Relaxed point defects in ThLa3V4O12 (Pm)

Each is one defect in a periodic cell, named by the atoms that it adds and removes. Nearby atoms may have rearranged, and its site needn't be the most stable one. Unless it was free, the lattice is the bulk crystal's, which may come from another functional.

One O vacancy (La12O47Th4V16), relaxed in r2SCAN:
79
Lattice="-5.6283 7.8883 0.0379 0 15.7765 0 -11.1631 15.7765 -10.9268" pbc="T T T"
La -11.371 19.712 -10.886
La -11.418 27.599 -10.907
V -14.035 25.65 -10.83
O -14.152 23.691 -10.488
O -14.139 31.58 -10.484
O -10.024 21.438 -9.793
O -10.02 25.933 -9.803
O -15.643 37.153 -9.813
O -12.785 18.03 -9.32
O -12.777 21.326 -9.309
O -12.83 25.955 -9.301
O -12.811 29.351 -9.299
O -11.181 15.786 -8.707
O -11.31 23.673 -8.732
V -11.096 17.744 -8.266
La -8.633 27.605 -8.297
La -8.581 19.785 -8.221
V -11.187 21.689 -8.205
V -11.196 25.647 -8.201
V -11.18 29.584 -8.194
La -13.753 23.679 -8.126
La -13.71 31.57 -8.096
O -11.032 19.685 -7.818
O -11.112 27.635 -7.763
O -9.553 14.162 -7.036
O -9.584 17.407 -7.017
O -9.581 22.059 -7.021
O -9.627 25.25 -7.033
O -12.325 25.24 -6.552
O -12.297 22.09 -6.55
O -12.326 30.013 -6.522
O -12.314 33.105 -6.549
O -8.257 11.865 -5.923
O -8.285 19.752 -5.857
La -5.799 11.812 -5.477
Th -10.904 15.786 -5.498
Th -10.915 23.676 -5.494
V -8.362 13.804 -5.438
V -8.374 17.747 -5.425
La -5.811 19.72 -5.43
V -8.381 21.703 -5.423
V -8.375 25.636 -5.45
O -8.551 15.76 -5.008
O -8.578 23.646 -5.013
O -4.425 10.151 -4.298
O -4.45 13.504 -4.332
O -4.429 18.042 -4.324
O -10.069 29.288 -4.32
O -7.203 10.215 -3.834
O -7.228 13.507 -3.846
O -7.208 18.09 -3.828
O -7.245 21.398 -3.833
O -5.703 15.787 -3.271
O -5.704 23.663 -3.273
La -3.079 11.842 -2.791
La -3.051 19.726 -2.81
V -5.607 21.69 -2.752
V -5.617 9.867 -2.721
V -5.618 13.812 -2.74
V -5.612 17.763 -2.725
La -8.155 23.674 -2.653
La -8.15 15.809 -2.63
O -5.509 11.849 -2.263
O -5.505 19.736 -2.281
O -4.032 6.31 -1.586
O -4.041 14.204 -1.564
O -4.006 17.393 -1.554
O -4.036 9.508 -1.508
O -6.748 14.242 -1.108
O -6.745 17.353 -1.073
O -6.763 22.071 -1.112
O -6.733 25.197 -1.091
O -2.653 3.901 -0.45
O -2.78 11.814 -0.38
V -2.782 5.912 0.004
Th -5.327 7.804 -0.045
V -2.81 13.815 0.017
Th -5.331 15.782 -0.021
V -2.778 17.745 0.01
